Relaxed structures from a DFT study of these cases:
- an O vacancy with added H near the interface of Al2O3 on Si(001)
- an O vacancy near the interface of Al2O3 on Si(001)

They can include metastable forms and reference structures, such as a clean host or a free molecule. Learned potentials proposed many of the starting structures, and made any amorphous part.

A periodic cell (Al54H5O92Si104, net moment 1 μB), relaxed in r2SCAN:
255
Lattice="10.8885 0 0 0 10.8885 0 0.0498 0.3116 31.9149" pbc="T T T"
O 1.428 4.223 0.031
O 4.023 7.073 0.108
Si 0.216 5.272 0.528
Si 5.099 5.908 0.545
Si 5.995 10.397 0.506
Si 8.352 2.557 0.56
Si 7.726 8.733 0.636
Si 10.677 0.415 0.686
Si 2.546 3.169 0.679
Si 3.032 8.231 0.724
Si 6.853 1.308 1.844
Si 1.369 6.935 1.803
Si 6.798 6.949 1.843
Si 1.423 1.524 1.945
Si 9.552 4.139 1.878
Si 9.482 9.666 1.877
Si 4.091 4.314 1.97
Si 4.303 9.649 2.008
Si 5.499 2.814 3.14
Si 2.829 0.13 3.225
Si 8.193 5.563 3.16
Si 0.023 8.287 3.166
Si 8.198 0.105 3.341
Si 10.887 2.824 3.313
Si 2.695 5.629 3.3
Si 5.535 8.237 3.373
Si 6.842 4.187 4.532
Si 1.407 9.646 4.539
Si 4.144 1.512 4.584
Si 1.374 4.217 4.629
Si 9.548 6.929 4.552
Si 9.558 1.468 4.672
Si 4.096 6.925 4.663
Si 6.876 9.61 4.695
Si 5.481 5.528 5.939
Si 0.062 0.094 5.954
Si 5.484 0.128 5.959
Si 2.759 2.845 5.951
Si 8.182 2.859 5.959
Si 0.012 5.582 5.952
Si 2.739 8.307 5.963
Si 8.238 8.252 6.002
Si 1.405 1.47 7.317
Si 6.84 1.481 7.325
Si 4.122 4.192 7.309
Si 9.551 4.212 7.313
Si 1.39 6.932 7.317
Si 6.839 6.891 7.32
Si 9.6 9.633 7.328
Si 4.111 9.658 7.31
Si 2.76 0.109 8.678
Si 8.227 0.117 8.665
Si 0.022 2.834 8.664
Si 5.465 2.834 8.668
Si 2.765 5.558 8.659
Si 8.204 5.551 8.686
Si 0.051 8.286 8.69
Si 5.474 8.282 8.656
Si 4.106 1.478 10.023
Si 1.388 4.2 10.011
Si 6.847 4.168 10.015
Si 4.127 6.913 10.026
Si 9.567 6.934 10.027
Si 1.411 9.636 10.047
Si 6.858 9.64 10.008
Si 9.567 1.471 10.062
Si 5.512 0.145 11.344
Si 2.717 2.814 11.368
Si 8.171 2.823 11.413
Si 0.038 5.573 11.369
Si 5.536 5.561 11.355
Si 2.749 8.25 11.39
Si 8.21 8.286 11.384
Si 0.057 10.992 11.416
Si 4.14 4.176 12.623
Si 4.159 9.649 12.636
Si 9.53 4.243 12.705
Si 1.378 1.485 12.804
Si 6.81 1.47 12.81
Si 1.371 6.906 12.781
Si 6.906 6.898 12.757
Si 9.562 9.632 12.764
Si 2.816 5.488 13.988
Si 5.511 8.305 13.974
Si 2.835 10.95 14.032
Si 5.413 2.89 14.097
Si 10.795 2.884 14.084
Si 8.228 11 14.14
Si 8.277 5.574 14.193
Si 10.86 8.246 14.169
Si 4.148 6.943 15.248
Si 1.429 4.155 15.341
Si 7.065 9.366 15.343
Si 1.416 9.652 15.363
Si 4.033 1.521 15.461
Si 6.798 4.24 15.47
Si 9.421 1.584 15.562
Si 9.613 6.881 15.715
H 6.18 10.432 16.379
Si 0.434 0.572 16.464
Si 2.12 2.271 16.542
Si 2.687 8.127 16.599
Si 5.668 5.903 16.667
Si 0.564 5.765 16.766
Si 7.585 2.533 16.881
Si 5.741 0.963 16.952
Si 7.985 8.031 17.038
O 1.607 6.99 17.178
O 6.785 6.924 17.384
O 3.606 8.751 17.75
H 4.878 5.313 17.767
H 0.24 0.247 17.912
O 2.225 2.369 18.207
O 0.498 5.007 18.229
O 8.448 8.797 18.383
O 7.623 2.788 18.542
O 5.611 0.736 18.594
Al 1.169 3.614 19.291
Al 1.813 0.887 19.359
O 1.801 10.017 19.447
O 8.909 0.596 19.509
Al 7.229 1.143 19.465
Al 3.509 8.7 19.474
O 2.584 4.691 19.639
Al 1.214 6.069 19.743
O 0.478 2.023 19.785
O 7.879 5.6 19.805
O 5.277 7.727 19.822
O 5.531 4.698 19.897
Al 8.657 9.669 19.93
O 2.243 7.547 20.031
Al 6.248 6.297 20.065
O 10.691 7.195 20.069
Al 7.268 3.799 20.214
Al 4.831 0.705 20.427
O 3.14 1.327 20.445
Al 0.867 8.77 20.409
O 6.981 10.38 20.439
O 4.396 9.869 20.478
Al 9.885 1.595 20.62
O 6.235 2.133 20.55
O 0.337 4.666 20.598
Al 9.089 6.64 20.629
Al 3.973 4.477 20.659
O 10.223 9.671 20.785
Al 5.916 9.008 20.913
O 8.821 2.974 20.982
O 8.103 8.15 21.035
O 4.203 3.199 21.853
O 6.203 6.514 21.851
O 3.444 5.596 22.021
O 10.549 0.939 22.121
Al 3.03 1.868 22.15
O 6.914 4.029 22.106
O 1.386 9.187 22.148
Al 10.517 4.645 22.176
O 9.088 5.717 22.169
O 5.043 0.832 22.266
Al 5.822 2.54 22.377
O 1.681 3.115 22.403
Al 10.667 10.028 22.56
O 6.181 9.197 22.711
Al 4.725 6.514 22.779
Al 8.38 3.116 22.86
Al 8.202 8.439 22.854
O 7.382 1.682 23.025
Al 2.271 4.668 22.995
Al 6.675 10.952 23.042
Al 7.236 5.575 23.121
O 0.808 5.67 23.085
O 9.998 8.277 23.147
O 10.13 3.263 23.231
O 4.006 8.011 23.245
O 2.14 0.862 23.282
O 8.352 10.191 23.329
Al 0.543 1.964 23.367
Al 2.434 8.764 23.45
Al 0.038 7.03 23.993
O 7.67 7.165 23.96
O 5.502 5.594 24.052
O 5.341 2.762 24.172
O 8.039 4.349 24.267
Al 4.961 9.201 24.32
O 10.84 10.643 24.316
O 3.018 4.176 24.494
O 1.481 7.847 24.626
O 5.767 10.806 24.638
O 3.185 9.769 24.747
Al 4.767 4.258 24.823
Al 9.194 10.42 24.896
Al 1.997 0.41 25.042
Al 5.008 1.381 25.188
O 0.978 2.114 25.195
O 10.266 6.15 25.369
Al 8.878 5.059 25.601
O 3.343 1.543 25.667
Al 7.396 7.669 25.652
O 5.701 8.264 25.653
O 8.586 8.997 25.763
Al 2.286 3.139 25.852
O 8.565 0.568 26.22
Al 1.998 8.446 26.253
O 7.708 6.079 26.444
O 1.416 10.217 26.485
O 4.503 4.353 26.58
O 1.839 4.89 26.608
O 5.806 1.949 26.665
O 9.868 4.21 26.818
O 3.461 7.429 26.794
Al 0.273 5.738 26.945
Al 3.378 5.699 27.122
Al 7.337 1.332 27.192
O 0.793 7.511 27.22
Al 5.187 8.097 27.437
Al 8.22 9.723 27.408
O 2.716 2.857 27.746
O 7.219 8.266 27.704
Al 4.702 2.853 27.76
Al 0.388 10.831 27.794
Al 9.653 2.959 27.995
O 9.921 9.698 28.027
O 7.941 2.636 28.165
Al 7.593 6.564 28.178
O 10.603 1.505 28.339
O 5.633 6.518 28.281
O 7.049 10.863 28.254
O 4.665 9.423 28.375
O 9.418 6.864 28.535
Al 10.631 8.104 28.528
O 0.492 5.212 28.71
O 4.396 1.339 28.845
Al 1.883 4.174 28.878
O 3.298 5.254 28.897
Al 2.669 1.515 28.979
O 5.59 3.755 29.015
O 1.778 10.908 28.969
Al 5.435 10.738 29.141
O 7.942 5.203 29.298
Al 7.281 3.611 29.545
Al 4.992 5.383 29.451
Al 9.787 5.387 29.632
O 9.87 3.491 29.687
O 1.609 2.675 29.903
O 0.562 8.534 29.933
Al 10.819 2.056 30.195
Al 1.384 9.91 30.408
O 5.696 10.881 30.856
O 0.363 0.4 31.035
O 5.546 5.551 31.053
O 7.522 3.135 31.166
O 10.258 5.994 31.181
H 8.186 8.67 31.162
H 3.411 2.864 31.51
O 2.617 9.608 31.523
O 9.772 1.967 31.89

A periodic cell (Al54H5O92Si104, charge +1), relaxed in r2SCAN:
255
Lattice="10.8885 0 0 0 10.8885 0 0.0498 0.3116 31.9149" pbc="T T T"
O 4.08 7.114 0.077
Si 0.265 5.308 0.479
Si 5.145 5.944 0.532
Si 6.027 10.434 0.495
Si 8.377 2.576 0.568
Si 2.595 3.228 0.615
Si 7.768 8.778 0.609
Si 10.702 0.417 0.691
Si 3.075 8.268 0.677
Si 6.884 1.336 1.846
Si 9.617 4.163 1.845
Si 1.416 6.97 1.762
Si 6.853 6.988 1.813
Si 1.473 1.571 1.886
Si 4.126 4.355 1.946
Si 9.513 9.686 1.882
Si 4.337 9.683 1.98
Si 5.541 2.859 3.119
Si 8.259 5.602 3.122
Si 0.077 8.317 3.142
Si 2.878 0.184 3.185
Si 8.242 0.141 3.335
Si 0.062 2.859 3.282
Si 2.74 5.674 3.273
Si 5.585 8.278 3.342
Si 6.902 4.232 4.495
Si 9.607 6.964 4.526
Si 1.464 9.692 4.501
Si 9.619 1.507 4.643
Si 4.195 1.555 4.558
Si 1.43 4.257 4.603
Si 4.151 6.966 4.631
Si 6.923 9.647 4.677
Si 0.128 0.137 5.923
Si 5.542 0.179 5.935
Si 2.823 2.894 5.925
Si 8.246 2.906 5.924
Si 0.075 5.626 5.926
Si 5.546 5.576 5.904
Si 2.803 8.359 5.926
Si 8.3 8.294 5.971
Si 1.473 1.514 7.283
Si 6.906 1.534 7.296
Si 4.193 4.24 7.278
Si 9.616 4.257 7.28
Si 6.905 6.936 7.287
Si 1.459 6.982 7.282
Si 4.178 9.704 7.279
Si 9.667 9.677 7.294
Si 2.838 0.162 8.643
Si 8.298 0.166 8.626
Si 0.095 2.884 8.623
Si 5.544 2.898 8.644
Si 2.841 5.613 8.622
Si 5.548 8.334 8.621
Si 8.277 5.603 8.651
Si 0.125 8.336 8.656
Si 4.189 1.531 9.988
Si 9.639 1.525 10.014
Si 6.926 4.241 9.998
Si 1.464 4.252 9.968
Si 4.205 6.967 9.993
Si 9.644 6.98 9.992
Si 1.492 9.688 10.008
Si 6.935 9.689 9.974
Si 5.602 0.202 11.309
Si 2.802 2.876 11.324
Si 0.119 5.622 11.332
Si 5.616 5.638 11.344
Si 0.14 0.167 11.357
Si 8.263 2.885 11.374
Si 2.834 8.306 11.357
Si 8.291 8.332 11.351
Si 4.228 4.232 12.591
Si 4.251 9.705 12.599
Si 1.454 1.545 12.743
Si 9.625 4.291 12.682
Si 1.463 6.946 12.738
Si 9.673 9.681 12.697
Si 6.922 1.523 12.765
Si 6.988 6.967 12.76
Si 2.911 5.541 13.967
Si 5.616 8.418 13.987
Si 2.906 11.02 13.966
Si 8.363 0.166 14.079
Si 0.023 2.943 14.065
Si 5.5 2.934 14.057
Si 0.066 8.294 14.108
Si 8.354 5.599 14.173
Si 4.247 7.003 15.215
Si 1.553 4.192 15.344
Si 1.515 9.696 15.301
Si 4.172 1.504 15.417
Si 7.019 9.676 15.425
Si 9.548 1.632 15.534
Si 6.871 4.262 15.466
Si 9.691 6.947 15.647
Si 0.566 0.613 16.413
Si 6.096 0.67 16.452
Si 2.269 2.287 16.58
Si 5.753 5.957 16.638
Si 2.776 8.182 16.555
Si 0.643 5.829 16.725
Si 7.639 2.493 16.835
Si 8.054 8.132 16.956
O 1.685 7.055 17.126
O 6.864 7.019 17.273
O 3.646 8.834 17.749
H 5.002 5.407 17.787
H 0.371 0.277 17.874
O 5.939 0.284 18.155
O 0.552 5.072 18.189
O 2.24 2.363 18.259
O 8.542 8.78 18.343
H 5.563 10.293 18.321
O 7.462 2.648 18.511
Al 1.673 0.872 19.33
Al 1.066 3.635 19.279
Al 7.14 0.969 19.45
Al 3.327 8.814 19.448
O 8.854 0.522 19.486
O 1.764 9.979 19.452
O 0.352 2.04 19.709
O 2.478 4.67 19.759
O 7.824 5.507 19.812
Al 1.163 6.063 19.767
O 5.463 4.659 19.931
O 5.258 7.71 19.874
Al 8.65 9.558 19.923
Al 6.218 6.268 20.12
O 10.668 7.184 20.106
O 2.206 7.551 20.051
Al 7.185 3.746 20.176
O 4.382 9.971 20.344
O 5.958 1.895 20.422
O 6.995 10.227 20.395
O 0.097 4.687 20.508
Al 0.808 8.731 20.454
O 2.846 1.27 20.615
Al 9.788 1.549 20.579
Al 3.914 4.45 20.717
Al 9.123 6.442 20.662
Al 4.543 0.779 20.776
O 10.193 9.643 20.793
Al 5.821 9.019 20.912
O 8.671 2.871 20.953
O 8.166 8.004 21.046
O 4.078 3.078 21.854
O 6.196 6.458 21.895
O 10.506 0.919 22.061
O 6.796 3.936 22.085
O 3.472 5.581 22.075
Al 2.591 2.102 22.163
Al 10.637 4.476 22.229
O 9.08 5.529 22.214
O 1.352 9.242 22.182
O 1.463 3.435 22.302
O 5.027 0.75 22.453
Al 5.726 2.483 22.468
Al 10.584 10.032 22.542
O 6.052 9.18 22.703
Al 8.308 3.094 22.835
Al 4.733 6.52 22.836
Al 8.217 8.351 22.825
O 7.333 1.636 23.017
Al 2.242 4.805 23.081
Al 7.211 5.515 23.137
O 0.768 5.753 23.089
Al 6.63 10.905 23.083
O 9.993 8.307 23.197
O 10.042 3.132 23.313
O 3.936 7.971 23.315
O 8.267 10.112 23.291
O 1.957 1.06 23.394
Al 2.399 8.791 23.482
Al 0.203 1.684 23.669
O 7.655 7.124 23.96
Al 10.889 7.05 24.047
O 5.474 5.57 24.102
O 5.325 2.762 24.223
O 7.968 4.295 24.279
Al 4.93 9.21 24.329
O 10.607 10.838 24.281
O 2.974 4.098 24.485
O 3.205 9.91 24.629
O 1.438 7.908 24.673
O 5.815 10.774 24.734
Al 4.717 4.245 24.872
Al 9.014 10.422 24.891
Al 2.109 0.48 25.135
Al 5.035 1.368 25.235
O 0.923 2.059 25.414
O 10.212 6.137 25.383
Al 8.825 5.032 25.599
Al 7.338 7.638 25.649
O 5.642 8.23 25.653
O 3.376 1.594 25.757
O 8.509 8.986 25.765
Al 2.224 3.182 25.942
O 8.49 0.57 26.232
Al 1.912 8.402 26.335
O 7.658 6.055 26.445
O 1.389 10.199 26.436
O 1.791 4.948 26.529
O 4.413 4.347 26.616
O 5.793 1.975 26.709
O 9.82 4.201 26.829
O 3.395 7.434 26.834
Al 0.218 5.704 26.967
Al 7.302 1.332 27.248
Al 3.295 5.698 27.178
O 0.715 7.485 27.255
Al 5.144 8.084 27.45
Al 8.163 9.704 27.424
O 7.17 8.243 27.712
Al 4.638 2.845 27.787
O 2.637 2.909 27.829
Al 0.34 10.837 27.754
Al 9.626 2.957 28.022
O 9.882 9.687 28.005
O 7.916 2.626 28.216
Al 7.547 6.539 28.182
O 5.58 6.498 28.276
O 7.007 10.843 28.276
O 10.549 1.486 28.361
O 4.624 9.418 28.378
O 9.372 6.842 28.539
Al 10.564 8.098 28.559
O 0.474 5.182 28.72
O 4.332 1.322 28.841
O 1.728 10.887 28.927
Al 2.607 1.504 28.994
O 5.535 3.745 29.041
O 3.243 5.27 28.96
Al 1.843 4.176 29.11
Al 5.387 10.732 29.154
O 7.906 5.184 29.301
Al 4.956 5.382 29.472
Al 7.227 3.606 29.573
Al 9.748 5.372 29.642
O 9.864 3.486 29.708
O 0.524 8.52 29.945
O 1.568 2.61 29.994
Al 10.762 2.013 30.212
Al 1.363 9.896 30.388
O 5.693 10.921 30.852
O 0.338 0.363 31.034
O 5.576 5.563 31.046
H 8.239 8.727 31.135
O 7.524 3.148 31.187
O 10.261 6.017 31.161
H 3.488 2.957 31.447
O 2.649 9.618 31.453
O 1.55 4.607 31.819
O 9.775 1.956 31.891

A periodic cell (Al54H5O92Si104, charge +1), relaxed in r2SCAN:
255
Lattice="10.8885 0 0 0 10.8885 0 0.0498 0.3116 31.9149" pbc="T T T"
O 4.101 7.123 0.058
Si 8.393 2.566 0.547
Si 0.249 5.372 0.492
Si 5.165 5.96 0.536
Si 6.053 10.421 0.497
Si 2.624 3.254 0.58
Si 7.794 8.774 0.598
Si 10.718 0.42 0.662
Si 3.106 8.289 0.651
Si 6.897 1.337 1.833
Si 9.644 4.142 1.832
Si 1.451 6.994 1.757
Si 6.876 6.993 1.809
Si 1.476 1.598 1.851
Si 4.126 4.381 1.94
Si 9.534 9.689 1.864
Si 4.358 9.687 1.978
Si 5.54 2.855 3.096
Si 8.281 5.597 3.101
Si 0.086 8.32 3.13
Si 2.89 0.201 3.154
Si 8.253 0.136 3.318
Si 0.08 2.857 3.28
Si 2.74 5.677 3.276
Si 5.598 8.274 3.336
Si 4.2 1.557 4.543
Si 6.909 4.229 4.466
Si 9.617 6.96 4.511
Si 1.474 9.703 4.474
Si 9.627 1.499 4.626
Si 1.434 4.257 4.601
Si 4.162 6.966 4.623
Si 6.933 9.646 4.665
Si 0.132 0.13 5.905
Si 5.544 0.174 5.917
Si 2.827 2.889 5.914
Si 8.246 2.899 5.896
Si 0.074 5.622 5.918
Si 5.554 5.566 5.885
Si 2.806 8.362 5.903
Si 8.305 8.287 5.957
Si 1.474 1.505 7.267
Si 6.91 1.53 7.272
Si 4.2 4.233 7.261
Si 9.61 4.246 7.259
Si 6.907 6.926 7.27
Si 1.462 6.981 7.26
Si 4.178 9.698 7.26
Si 9.671 9.669 7.276
Si 2.833 0.148 8.626
Si 8.296 0.157 8.603
Si 0.086 2.87 8.6
Si 5.546 2.885 8.624
Si 2.842 5.608 8.598
Si 8.271 5.585 8.632
Si 0.125 8.326 8.637
Si 5.542 8.321 8.599
Si 1.459 4.241 9.933
Si 6.928 9.679 9.943
Si 4.19 1.513 9.961
Si 9.635 1.51 9.996
Si 6.918 4.227 9.984
Si 4.199 6.958 9.978
Si 9.64 6.964 9.961
Si 1.489 9.673 9.995
Si 0.129 0.144 11.341
Si 5.588 0.176 11.288
Si 2.796 2.859 11.281
Si 0.12 5.611 11.299
Si 5.602 5.624 11.329
Si 2.827 8.292 11.35
Si 8.279 8.312 11.308
Si 8.25 2.862 11.356
Si 4.203 4.21 12.56
Si 9.619 4.284 12.636
Si 4.244 9.686 12.599
Si 1.467 1.522 12.705
Si 6.902 1.493 12.742
Si 1.453 6.926 12.725
Si 6.972 6.972 12.73
Si 9.654 9.643 12.664
Si 0.038 2.93 13.99
Si 5.461 2.898 14.018
Si 2.898 5.516 13.953
Si 5.605 8.399 13.998
Si 2.905 11.009 13.966
Si 8.317 10.981 14.041
Si 8.352 5.609 14.114
Si 0.045 8.268 14.091
Si 4.236 6.965 15.215
Si 1.528 4.166 15.319
Si 1.502 9.666 15.278
Si 4.176 1.478 15.436
Si 9.579 1.571 15.388
Si 6.855 4.265 15.351
Si 6.974 9.668 15.465
Si 9.66 6.93 15.638
Si 0.552 0.583 16.391
Si 7.665 2.425 16.534
Si 2.742 8.137 16.542
Si 6.046 0.626 16.595
Si 2.244 2.268 16.555
Si 5.754 5.902 16.625
Si 0.603 5.79 16.71
Si 8.016 8.108 16.966
O 1.644 7.014 17.103
O 6.857 6.957 17.284
O 3.591 8.786 17.734
H 0.302 0.28 17.848
H 5.023 5.291 17.757
O 5.954 0.429 18.209
O 2.185 2.37 18.235
O 0.523 5.04 18.183
O 7.79 2.748 18.284
O 8.512 8.748 18.357
H 8.72 2.902 18.501
Al 1.668 0.886 19.33
Al 1.065 3.631 19.288
Al 7.121 0.843 19.436
Al 3.331 8.848 19.431
O 8.848 0.52 19.48
O 1.747 10.003 19.455
O 0.328 2.037 19.731
O 2.476 4.675 19.756
Al 1.167 6.071 19.756
O 7.816 5.468 19.869
O 5.247 7.713 19.916
Al 8.642 9.503 19.944
O 5.454 4.686 19.986
O 2.205 7.567 20.033
O 10.668 7.174 20.105
Al 6.236 6.294 20.162
O 6.082 2.007 20.332
Al 7.098 3.753 20.348
O 4.348 10.006 20.367
O 0.093 4.691 20.514
Al 0.808 8.73 20.451
O 7.017 10.22 20.485
O 2.886 1.333 20.559
Al 9.766 1.523 20.614
Al 4.601 0.849 20.665
Al 3.895 4.459 20.745
Al 9.143 6.4 20.688
O 10.185 9.631 20.794
O 8.661 2.88 20.946
Al 5.761 9.057 20.919
O 8.183 7.961 21.057
O 4.112 3.071 21.865
O 6.216 6.443 21.938
O 10.464 0.887 22.084
O 3.47 5.569 22.108
Al 2.613 2.09 22.15
O 6.797 3.937 22.174
Al 10.663 4.465 22.242
O 1.333 9.212 22.185
O 1.499 3.44 22.291
O 9.095 5.503 22.252
O 5.103 0.782 22.351
Al 5.731 2.494 22.56
Al 10.562 9.994 22.555
O 6.037 9.169 22.708
Al 8.205 8.323 22.835
Al 8.332 3.101 22.888
Al 4.743 6.503 22.857
Al 6.649 10.896 23.046
O 7.359 1.64 23.059
Al 2.253 4.79 23.127
O 0.776 5.733 23.118
Al 7.21 5.519 23.207
O 9.984 8.275 23.204
O 1.932 1.032 23.344
O 10.068 3.115 23.313
O 3.933 7.947 23.307
O 8.273 10.091 23.284
Al 2.39 8.747 23.473
Al 0.198 1.645 23.674
O 7.649 7.127 24.007
O 5.48 5.562 24.134
Al 10.881 7.029 24.066
O 5.349 2.78 24.284
O 7.995 4.296 24.335
Al 4.92 9.204 24.312
O 10.602 10.803 24.292
O 2.984 4.08 24.528
O 3.194 9.882 24.59
O 1.438 7.879 24.684
O 5.809 10.774 24.69
Al 4.718 4.261 24.943
Al 8.995 10.426 24.895
Al 2.107 0.43 25.092
Al 5.047 1.352 25.251
O 0.909 2.007 25.407
O 10.211 6.136 25.412
O 3.375 1.531 25.626
Al 8.818 5.066 25.657
Al 7.307 7.663 25.695
O 5.594 8.227 25.661
O 8.497 8.999 25.777
Al 2.216 3.116 25.958
O 8.468 0.585 26.23
Al 1.889 8.37 26.353
O 1.395 10.171 26.433
O 7.644 6.078 26.495
O 1.75 4.901 26.551
O 5.768 1.957 26.745
O 4.448 4.415 26.68
O 9.822 4.261 26.91
O 3.348 7.382 26.905
Al 0.233 5.69 27.005
Al 7.299 1.347 27.27
Al 3.211 5.628 27.262
O 0.661 7.485 27.26
Al 8.156 9.724 27.433
Al 5.087 8.082 27.462
O 2.768 2.782 27.678
O 7.13 8.275 27.688
Al 0.354 10.866 27.731
Al 4.624 2.851 27.815
O 9.884 9.725 28.009
Al 9.631 2.989 28.061
O 7.922 2.647 28.23
Al 7.502 6.588 28.226
O 7.01 10.859 28.3
O 10.538 1.506 28.369
O 5.573 6.543 28.362
O 4.597 9.443 28.37
Al 10.549 8.133 28.574
O 9.284 6.957 28.656
O 0.458 5.342 28.834
O 4.356 1.347 28.945
O 1.739 10.957 28.907
Al 2.621 1.587 28.954
O 5.529 3.761 29.061
O 3.2 5.25 29.078
Al 5.374 10.744 29.163
O 7.889 5.197 29.313
Al 4.944 5.383 29.505
Al 7.21 3.62 29.576
O 9.902 3.535 29.737
Al 1.702 4.502 29.733
Al 9.686 5.45 29.665
O 0.578 8.549 29.923
O 1.577 2.691 29.956
Al 10.792 2.024 30.18
Al 1.417 9.935 30.345
O 5.721 10.868 30.861
O 0.382 0.386 31.019
O 5.589 5.536 31.077
H 8.252 8.721 31.123
O 7.531 3.15 31.182
O 10.216 6.069 31.204
H 3.513 3.006 31.403
O 2.681 9.641 31.436
O 1.598 4.696 31.631
O 9.779 1.944 31.866
